Relaxed structures: P63/mmc Pm(0001) on P63mc BeO(11-20)

7 cells of Pm(0001) on 4 of BeO(11-20), with [1-540] along [1-100]; the film is strained by +4.1% and −3.8% in the plane and +0.0% along its normal. The learned potential PET-MAD placed the film on the substrate, for up to three pairs of terminations. DFT then relaxed up to 6 Å on each side of the interface, with the rest of the substrate held and the rest of the film rigid, and the same atoms of each slab alone.

The interface (Be96O96Pm28), relaxed in r2SCAN+rVV10:
220
Lattice="0 9.3139 0 -8.7324 -4.657 0 0 0 40.32" pbc="T T F"
O -8.159 -0.753 7.253
O -3.793 -0.753 7.253
O -5.976 0.756 7.252
O -1.61 0.756 7.252
O -8.159 3.904 7.253
O -3.793 3.904 7.253
O -5.976 5.413 7.252
O -1.61 5.413 7.252
Be -6.658 -0.605 7.434
Be -2.291 -0.605 7.434
Be -4.474 0.61 7.433
Be -0.107 0.61 7.433
Be -6.658 4.052 7.434
Be -2.291 4.052 7.434
Be -4.474 5.267 7.433
Be -0.107 5.266 7.433
O -8.194 -3.106 8.548
Be -6.546 -3.087 8.517
Be -8.73 -1.568 8.516
Be -4.364 -1.567 8.516
O -6.012 -1.548 8.548
O -8.194 1.551 8.548
Be -6.546 1.57 8.517
O -3.828 1.551 8.548
Be -2.18 1.57 8.517
Be -8.73 3.09 8.516
O -6.012 3.109 8.548
Be -4.364 3.09 8.516
O -1.646 3.108 8.548
O -3.828 6.208 8.548
Be -2.18 6.227 8.517
O -1.646 7.766 8.548
O -8.2 -0.78 9.906
Be -6.554 -0.771 9.922
O -3.833 -0.78 9.906
Be -2.188 -0.771 9.922
O -6.017 0.781 9.906
Be -4.371 0.772 9.922
O -1.651 0.781 9.906
Be -0.004 0.772 9.922
O -8.2 3.877 9.906
Be -6.554 3.886 9.922
O -3.833 3.877 9.906
Be -2.188 3.886 9.922
O -6.017 5.438 9.906
Be -4.371 5.429 9.922
O -1.651 5.438 9.906
Be -0.004 5.429 9.922
O -8.2 -3.105 11.243
Be -6.55 -3.105 11.243
O -6.017 -1.552 11.243
Be -4.366 -1.552 11.243
O -8.2 1.552 11.243
Be -6.55 1.552 11.243
O -3.833 1.552 11.243
Be -2.183 1.552 11.243
O -6.017 3.105 11.243
Be -4.366 3.105 11.243
O -1.65 3.105 11.243
Be 0 3.105 11.243
O -3.833 6.209 11.243
Be -2.183 6.209 11.243
O -1.65 7.762 11.243
Be 0 7.762 11.243
O -8.2 -0.776 12.588
Be -6.55 -0.776 12.588
O -3.833 -0.776 12.588
Be -2.183 -0.776 12.588
O -6.017 0.776 12.588
Be -4.366 0.776 12.588
O -1.65 0.776 12.588
Be 0 0.776 12.588
O -8.2 3.881 12.588
Be -6.55 3.881 12.588
O -3.833 3.881 12.588
Be -2.183 3.881 12.588
O -6.017 5.433 12.588
Be -4.366 5.433 12.588
O -1.65 5.433 12.588
Be 0 5.433 12.588
O -8.2 -3.105 13.932
Be -6.55 -3.105 13.932
O -6.017 -1.552 13.932
Be -4.366 -1.552 13.932
O -8.2 1.552 13.932
Be -6.55 1.552 13.932
O -3.833 1.552 13.932
Be -2.183 1.552 13.932
O -6.017 3.105 13.932
Be -4.366 3.105 13.932
O -1.65 3.105 13.932
Be 0 3.105 13.932
O -3.833 6.209 13.932
Be -2.183 6.209 13.932
O -1.65 7.762 13.932
Be 0 7.762 13.932
O -8.2 -0.776 15.276
Be -6.55 -0.776 15.276
O -3.833 -0.776 15.276
Be -2.183 -0.776 15.276
O -6.017 0.776 15.276
Be -4.366 0.776 15.276
O -1.65 0.776 15.276
Be 0 0.776 15.276
O -8.2 3.881 15.276
Be -6.55 3.881 15.276
O -3.833 3.881 15.276
Be -2.183 3.881 15.276
O -6.017 5.433 15.276
Be -4.366 5.433 15.276
O -1.65 5.433 15.276
Be 0 5.433 15.276
O -8.2 -3.105 16.621
Be -6.55 -3.105 16.621
O -6.017 -1.552 16.621
Be -4.366 -1.552 16.621
O -8.2 1.552 16.621
Be -6.55 1.552 16.621
O -3.833 1.552 16.621
Be -2.183 1.552 16.621
O -6.017 3.105 16.621
Be -4.366 3.105 16.621
O -1.65 3.105 16.621
Be 0 3.105 16.621
O -3.833 6.209 16.621
Be -2.183 6.209 16.621
O -1.65 7.762 16.621
Be 0 7.762 16.621
O -8.2 -0.778 17.962
Be -6.551 -0.777 17.964
O -3.832 -0.776 17.965
Be -2.184 -0.773 17.962
O -6.015 0.774 17.963
Be -4.365 0.777 17.965
O -1.65 0.779 17.968
Be -0.002 0.775 17.97
O -8.2 3.881 17.965
Be -6.552 3.882 17.961
O -3.833 3.881 17.969
Be -2.183 3.88 17.972
O -6.014 5.433 17.963
Be -4.365 5.433 17.966
O -1.65 5.432 17.965
Be -0.002 5.432 17.959
O -8.2 -3.109 19.312
Be -6.553 -3.104 19.298
O -6.013 -1.554 19.302
Be -4.367 -1.551 19.3
O -8.203 1.554 19.293
Be -6.556 1.554 19.29
O -3.838 1.554 19.305
Be -2.187 1.557 19.309
O -6.019 3.105 19.3
Be -4.366 3.105 19.308
O -1.653 3.104 19.313
Be -0.005 3.094 19.294
O -3.832 6.212 19.306
Be -2.185 6.206 19.303
O -1.657 7.763 19.296
Be -0.011 7.764 19.301
O -8.176 -0.777 20.631
Be -6.572 3.891 20.645
Be -0.003 5.41 20.64
Be -6.535 -0.772 20.67
O -3.828 -0.76 20.665
Be -2.183 -0.756 20.656
O -6.015 0.77 20.655
Be -4.376 0.787 20.676
O -1.66 0.778 20.666
Be -0.009 0.777 20.706
O -8.204 3.89 20.659
O -3.832 3.892 20.673
Be -2.172 3.867 20.716
O -6.006 5.425 20.653
Be -4.355 5.427 20.674
O -1.637 5.414 20.661
Be -6.585 -3.035 21.885
Be -4.389 -1.652 21.872
O -8.189 1.543 21.915
Be -6.636 1.629 21.852
O -3.861 1.63 21.948
Be -2.27 1.616 21.918
Be -0.008 3.048 21.868
O -6.062 3.08 21.942
Be -4.479 3.101 21.918
Be -2.2 6.298 21.893
Be -0.045 7.685 21.915
O -1.621 7.756 21.913
O -8.146 -3.076 21.985
O -5.95 -1.587 21.953
O -1.582 3.036 21.985
O -3.766 6.224 21.954
Pm -6.762 4.065 24.139
Pm -8.668 0.96 24.211
Pm -4.221 1.53 24.313
Pm -3.673 5.341 24.305
Pm -1.747 8.297 24.268
Pm -6.246 -1.433 24.365
Pm -0.786 2.24 24.414
Pm -6.622 1.855 27.102
Pm -4.033 -0.885 27.167
Pm -0.42 -0.03 27.296
Pm -2.975 2.697 27.326
Pm -1.597 5.91 27.345
Pm -5.565 5.28 27.35
Pm -7.831 -1.324 27.455
Pm -5.88 -2.008 30.248
Pm -8.375 0.653 30.248
Pm -4.632 1.318 30.248
Pm -0.89 1.983 30.248
Pm -7.127 3.979 30.248
Pm -3.385 4.644 30.248
Pm -2.137 7.971 30.248
Pm -7.444 -3.373 33.02
Pm -6.197 -0.047 33.02
Pm -2.454 0.619 33.02
Pm -8.692 2.615 33.02
Pm -4.949 3.28 33.02
Pm -1.207 3.945 33.02
Pm -3.702 6.606 33.02

The strained slab of P63/mmc Pm(0001) alone (Pm28), relaxed in r2SCAN+rVV10:
28
Lattice="0 9.3139 0 -8.7324 -4.657 0 0 0 22.4" pbc="T T F"
Pm -4.395 0.983 7.226
Pm -1.897 7.612 7.221
Pm -5.677 -2.374 7.313
Pm -8.163 0.303 7.287
Pm -0.702 1.632 7.303
Pm -6.913 3.651 7.31
Pm -3.187 4.299 7.353
Pm -3.894 -1.078 10.037
Pm -7.661 -1.754 10.073
Pm -6.385 1.563 10.062
Pm -2.664 2.231 10.1
Pm -5.152 4.906 10.105
Pm -1.403 5.588 10.075
Pm -0.178 8.868 10.077
Pm -5.687 -2.226 13.061
Pm -8.182 0.435 13.061
Pm -4.44 1.101 13.061
Pm -0.697 1.766 13.061
Pm -6.935 3.762 13.061
Pm -3.192 4.427 13.061
Pm -1.945 7.753 13.061
Pm -7.252 -3.591 15.832
Pm -6.004 -0.264 15.832
Pm -2.262 0.401 15.832
Pm -8.499 2.397 15.832
Pm -4.757 3.062 15.832
Pm -1.014 3.728 15.832
Pm -3.509 6.389 15.832
